Relaxed structures: P-4m2 InGaP2(100) [zincblende (110)] on Ama2 Sr2SnS4(010)

3 cells of InGaP2(100) on 1 of Sr2SnS4(010), with [011] along [001]; the film is strained by +4.6% and +1.8% in the plane and −1.7% along its normal. The learned potential PET-MAD placed the film on the substrate, for up to three pairs of terminations. DFT then relaxed up to 6 Å on each side of the interface, with the rest of the substrate held and the rest of the film rigid, and the same atoms of each slab alone.

The interface (18 Ga, 18 In, 36 P, 32 S, 8 Sn and 16 Sr atoms), relaxed in r2SCAN+rVV10:
128
Lattice="7.2748 0 0 0 9.9942 0 0 0 56" pbc="T T F"
Sr 0.208 0.11 6.545
S 1.167 7.399 6.592
S 5.874 2.491 6.662
Sr 3.696 7.238 8.072
Sn 4.101 2.502 8.238
S 2.452 0.713 8.261
S 2.704 4.449 8.298
S 5.862 9.205 8.705
Sn 0.107 7.332 8.764
S 5.97 5.468 9.006
Sr 0.353 2.994 9.183
S 5.095 2.353 10.447
S 1.844 7.452 10.446
Sr 3.577 9.965 11.106
Sr 3.781 4.912 11.19
S 1.905 2.499 11.759
S 4.982 7.496 11.846
Sr 0.284 7.496 13.091
Sn 0.196 2.499 13.43
S 6.074 0.548 13.46
S 6.074 4.449 13.46
S 2.436 5.546 13.954
Sn 3.834 7.496 13.984
S 2.436 9.446 13.954
Sr 3.922 2.499 14.323
S 1.344 2.499 15.568
S 5.542 7.496 15.655
Sr 7.27 0 16.289
Sr 7.27 4.997 16.289
S 5.542 2.499 16.922
S 1.344 7.496 17.009
Sr 3.922 7.496 18.254
S 2.436 0.548 18.624
Sn 3.834 2.499 18.594
S 2.436 4.449 18.624
S 6.074 5.546 19.117
Sn 0.196 7.496 19.147
S 6.074 9.446 19.117
Sr 0.284 2.499 19.487
S 4.982 2.499 20.732
S 1.905 7.496 20.819
Sr 3.771 9.942 21.372
Sr 3.571 4.922 21.465
S 1.887 2.293 22.126
S 4.947 7.39 22.258
Sr 0.263 7.849 23.497
S 5.908 0.378 23.596
Sn 0.05 2.276 23.673
S 5.931 4.211 23.744
S 2.249 5.531 24.098
Sn 3.846 7.293 24.41
Sr 3.861 2.256 24.772
S 2.573 9.288 24.921
S 1.192 2.308 25.823
S 5.619 7.143 25.988
Sr 0.244 4.955 26.219
P 4.744 3.201 27.604
P 6.927 9.665 27.634
In 2.089 9.043 27.743
P 2.204 6.525 27.801
In 7.014 2.085 28.032
In 4.551 5.728 27.954
P 3.707 9.986 29.515
Ga 3.619 2.421 29.582
P 1.317 3.333 29.611
P 6.139 6.608 29.719
Ga 6.016 9.021 29.662
Ga 1.167 5.767 29.755
In 7.214 2.408 31.605
P 4.71 3.144 31.606
In 2.36 9.117 31.554
P 7.125 9.832 31.625
In 4.758 5.699 31.654
P 2.303 6.534 31.678
Ga 3.573 2.39 33.577
P 1.283 3.302 33.579
Ga 1.148 5.722 33.577
P 6.133 6.633 33.579
Ga 5.998 9.053 33.577
P 3.708 9.965 33.579
In 7.195 2.398 35.538
P 4.715 3.162 35.536
In 4.77 5.729 35.538
P 2.29 6.493 35.536
In 2.345 9.061 35.538
P 7.14 9.824 35.536
Ga 3.573 2.39 37.495
P 1.283 3.302 37.497
Ga 1.148 5.722 37.495
P 6.133 6.633 37.497
Ga 5.998 9.053 37.495
P 3.708 9.965 37.497
In 7.195 2.398 39.457
P 4.715 3.162 39.454
In 4.77 5.729 39.457
P 2.29 6.493 39.454
In 2.345 9.061 39.457
P 7.14 9.824 39.454
Ga 3.573 2.39 41.414
P 1.283 3.302 41.416
Ga 1.148 5.722 41.414
P 6.133 6.633 41.416
Ga 5.998 9.053 41.414
P 3.708 9.965 41.416
In 7.195 2.398 43.375
P 4.715 3.162 43.373
In 4.77 5.729 43.375
P 2.29 6.493 43.373
In 2.345 9.061 43.375
P 7.14 9.824 43.373
Ga 3.562 2.372 45.302
Ga 1.137 5.703 45.302
Ga 5.987 9.035 45.302
P 1.261 3.276 45.363
P 6.11 6.608 45.363
P 3.686 9.939 45.363
P 4.734 3.17 47.249
P 2.309 6.501 47.249
P 7.159 9.833 47.249
In 7.2 2.39 47.4
In 4.775 5.721 47.4
In 2.35 9.052 47.4
Ga 3.267 2.179 48.794
Ga 0.842 5.51 48.794
Ga 5.692 8.842 48.794
P 1.211 3.238 49.463
P 6.061 6.57 49.463
P 3.636 9.901 49.463

The strained slab of P-4m2 InGaP2(100) [zincblende (110)] alone (18 Ga, 18 In and 36 P atoms), relaxed in r2SCAN+rVV10:
72
Lattice="7.2748 0 0 0 9.9942 0 0 0 35.84" pbc="T T F"
P 4.582 3.069 6.987
P 2.157 6.4 6.987
P 7.007 9.732 6.987
In 6.865 2.176 7.53
In 4.44 5.508 7.529
In 2.015 8.838 7.53
Ga 3.58 2.386 9.018
P 1.284 3.292 9.024
Ga 1.155 5.716 9.018
P 6.134 6.624 9.024
Ga 6.005 9.049 9.018
P 3.709 9.956 9.024
In 7.189 2.398 11.03
P 4.692 3.155 11.02
In 4.764 5.729 11.03
P 2.267 6.487 11.02
In 2.339 9.061 11.031
P 7.117 9.818 11.02
Ga 3.571 2.388 12.979
P 1.281 3.299 12.981
Ga 1.146 5.719 12.979
P 6.131 6.631 12.981
Ga 5.996 9.051 12.979
P 3.706 9.962 12.981
In 7.193 2.396 14.941
P 4.713 3.159 14.938
In 4.768 5.727 14.941
P 2.288 6.49 14.938
In 2.344 9.059 14.941
P 7.138 9.822 14.938
Ga 3.571 2.388 16.897
P 1.281 3.299 16.899
Ga 1.146 5.719 16.897
P 6.131 6.631 16.899
Ga 5.996 9.051 16.897
P 3.706 9.962 16.899
In 7.193 2.396 18.859
P 4.713 3.159 18.856
In 4.768 5.727 18.859
P 2.288 6.49 18.856
In 2.344 9.059 18.859
P 7.138 9.822 18.856
Ga 3.571 2.388 20.816
P 1.281 3.299 20.818
Ga 1.146 5.719 20.816
P 6.131 6.631 20.818
Ga 5.996 9.051 20.816
P 3.706 9.962 20.818
In 7.193 2.396 22.777
P 4.713 3.159 22.775
In 4.768 5.727 22.777
P 2.288 6.49 22.775
In 2.344 9.059 22.777
P 7.138 9.822 22.775
Ga 3.56 2.369 24.704
Ga 1.135 5.701 24.704
Ga 5.985 9.032 24.704
P 1.259 3.274 24.765
P 6.109 6.605 24.765
P 3.684 9.937 24.765
P 4.732 3.167 26.652
P 2.307 6.499 26.652
P 7.157 9.83 26.652
In 7.198 2.387 26.802
In 4.773 5.719 26.802
In 2.348 9.05 26.802
Ga 3.265 2.177 28.196
Ga 0.84 5.508 28.196
Ga 5.69 8.839 28.196
P 1.21 3.236 28.865
P 6.059 6.567 28.865
P 3.635 9.899 28.865

The interface (18 Ga, 18 In, 36 P, 32 S, 8 Sn and 16 Sr atoms), relaxed in r2SCAN+rVV10:
128
Lattice="7.2748 0 0 0 9.9942 0 0 0 56" pbc="T T F"
Sr 0.208 0.11 6.609
S 5.874 2.491 6.726
S 1.167 7.399 6.656
Sr 3.696 7.238 8.136
S 2.452 0.713 8.325
Sn 4.101 2.502 8.302
S 2.704 4.449 8.362
Sn 0.107 7.332 8.828
S 5.862 9.205 8.769
S 5.97 5.468 9.07
Sr 0.353 2.994 9.247
S 5.095 2.353 10.511
S 1.844 7.452 10.51
Sr 3.577 9.965 11.171
Sr 3.781 4.912 11.254
S 1.905 2.499 11.823
S 4.982 7.496 11.91
Sr 0.284 7.496 13.155
S 6.074 0.548 13.525
Sn 0.196 2.499 13.494
S 6.074 4.449 13.525
S 2.436 5.546 14.018
Sn 3.834 7.496 14.048
S 2.436 9.446 14.018
Sr 3.922 2.499 14.387
S 1.344 2.499 15.632
S 5.542 7.496 15.719
Sr 7.27 0 16.353
Sr 7.27 4.997 16.353
S 5.542 2.499 16.986
S 1.344 7.496 17.073
Sr 3.922 7.496 18.318
S 2.436 0.548 18.688
Sn 3.834 2.499 18.658
S 2.436 4.449 18.688
S 6.074 5.546 19.181
Sn 0.196 7.496 19.211
S 6.074 9.446 19.181
Sr 0.284 2.499 19.551
S 4.982 2.499 20.796
S 1.905 7.496 20.883
Sr 3.604 4.961 21.497
Sr 3.734 9.949 21.52
S 1.885 2.395 22.208
S 5.028 7.395 22.294
Sr 0.311 7.943 23.485
S 5.953 0.463 23.74
Sn 0.083 2.359 23.79
S 5.959 4.295 23.751
S 2.259 5.606 24.119
Sn 3.835 7.391 24.401
S 2.624 9.452 24.476
Sr 3.848 2.361 24.743
S 1.226 2.501 25.98
Sr 0.173 5.114 26.203
S 5.466 7.231 26.17
P 4.913 3.369 27.483
P 7.144 9.835 27.549
P 2.284 6.692 27.685
Ga 7.07 2.166 27.922
Ga 4.508 5.805 27.893
Ga 1.945 8.965 28.185
In 3.573 2.51 29.522
In 5.913 9.062 29.614
P 1.063 3.207 29.67
In 1.051 5.777 29.734
P 5.835 6.517 29.741
P 3.467 9.927 29.687
P 7.258 0.001 31.611
Ga 7.168 2.425 31.633
P 4.857 3.316 31.602
Ga 2.288 9.129 31.65
Ga 4.715 5.73 31.673
P 2.436 6.689 31.655
In 3.496 2.446 33.599
P 1.016 3.209 33.596
In 1.071 5.777 33.599
P 5.866 6.541 33.596
In 5.921 9.109 33.599
P 3.441 9.872 33.596
P 0.008 0.018 35.557
Ga 7.149 2.438 35.555
P 4.858 3.35 35.557
Ga 4.724 5.769 35.555
P 2.433 6.681 35.557
Ga 2.299 9.101 35.555
In 3.496 2.446 37.517
P 1.016 3.209 37.514
In 1.071 5.777 37.517
P 5.866 6.541 37.514
In 5.921 9.109 37.517
P 3.441 9.872 37.514
P 0.008 0.018 39.475
Ga 7.149 2.438 39.474
P 4.858 3.35 39.475
Ga 4.724 5.769 39.474
P 2.433 6.681 39.475
Ga 2.299 9.101 39.474
In 3.496 2.446 41.435
P 1.016 3.209 41.433
In 1.071 5.777 41.435
P 5.866 6.541 41.433
In 5.921 9.109 41.435
P 3.441 9.872 41.433
P 0.008 0.018 43.394
Ga 7.149 2.438 43.392
P 4.858 3.35 43.394
Ga 4.724 5.769 43.392
P 2.433 6.681 43.394
Ga 2.299 9.101 43.392
In 3.484 2.445 45.331
In 1.059 5.777 45.331
In 5.909 9.108 45.331
P 0.99 3.202 45.354
P 5.84 6.533 45.354
P 3.415 9.865 45.354
P 7.273 0.005 47.349
P 4.848 3.337 47.349
P 2.423 6.668 47.349
Ga 7.141 2.422 47.352
Ga 4.716 5.754 47.352
Ga 2.291 9.085 47.352
In 3.151 2.227 48.844
In 0.727 5.558 48.844
In 5.576 8.889 48.844
P 0.873 3.119 49.396
P 5.723 6.451 49.396
P 3.298 9.782 49.396

The strained slab of P-4m2 InGaP2(100) [zincblende (110)] alone (18 Ga, 18 In and 36 P atoms), relaxed in r2SCAN+rVV10:
72
Lattice="7.2748 0 0 0 9.9942 0 0 0 35.84" pbc="T T F"
P 4.797 3.289 6.973
P 2.373 6.622 6.974
P 7.222 9.953 6.973
Ga 6.84 2.216 7.655
Ga 4.416 5.547 7.655
Ga 1.991 8.88 7.654
In 3.51 2.445 9.035
In 1.085 5.777 9.035
In 5.935 9.108 9.035
P 1.042 3.222 9.187
P 5.892 6.553 9.186
P 3.468 9.885 9.186
Ga 7.14 2.425 11.133
P 4.837 3.328 11.075
Ga 4.715 5.757 11.133
P 2.412 6.66 11.075
Ga 2.291 9.088 11.133
P 7.262 9.991 11.075
In 3.495 2.449 13.067
P 1.015 3.212 13.064
In 1.07 5.78 13.067
P 5.865 6.543 13.064
In 5.92 9.111 13.067
P 3.44 9.875 13.064
P 0.007 0.021 15.025
Ga 7.148 2.441 15.024
P 4.857 3.352 15.025
Ga 4.723 5.772 15.024
P 2.432 6.684 15.025
Ga 2.298 9.104 15.024
In 3.495 2.449 16.985
P 1.015 3.212 16.983
In 1.07 5.78 16.985
P 5.865 6.543 16.983
In 5.92 9.111 16.985
P 3.44 9.875 16.983
P 0.007 0.021 18.944
Ga 7.148 2.441 18.942
P 4.857 3.352 18.944
Ga 4.723 5.772 18.942
P 2.432 6.684 18.944
Ga 2.298 9.104 18.942
In 3.495 2.449 20.904
P 1.015 3.212 20.901
In 1.07 5.78 20.904
P 5.865 6.543 20.901
In 5.92 9.111 20.904
P 3.44 9.875 20.901
P 0.007 0.021 22.862
Ga 7.148 2.441 22.86
P 4.857 3.352 22.862
Ga 4.723 5.772 22.86
P 2.432 6.684 22.862
Ga 2.298 9.104 22.86
In 3.483 2.448 24.799
P 0.989 3.204 24.823
In 1.058 5.779 24.799
P 5.839 6.536 24.823
In 5.908 9.111 24.799
P 3.414 9.867 24.823
P 7.272 0.008 26.817
Ga 7.14 2.425 26.82
P 4.847 3.339 26.817
Ga 4.715 5.756 26.82
P 2.422 6.671 26.817
Ga 2.29 9.088 26.82
In 3.151 2.229 28.312
In 0.726 5.561 28.312
In 5.575 8.892 28.312
P 0.872 3.122 28.864
P 5.722 6.453 28.864
P 3.297 9.785 28.864
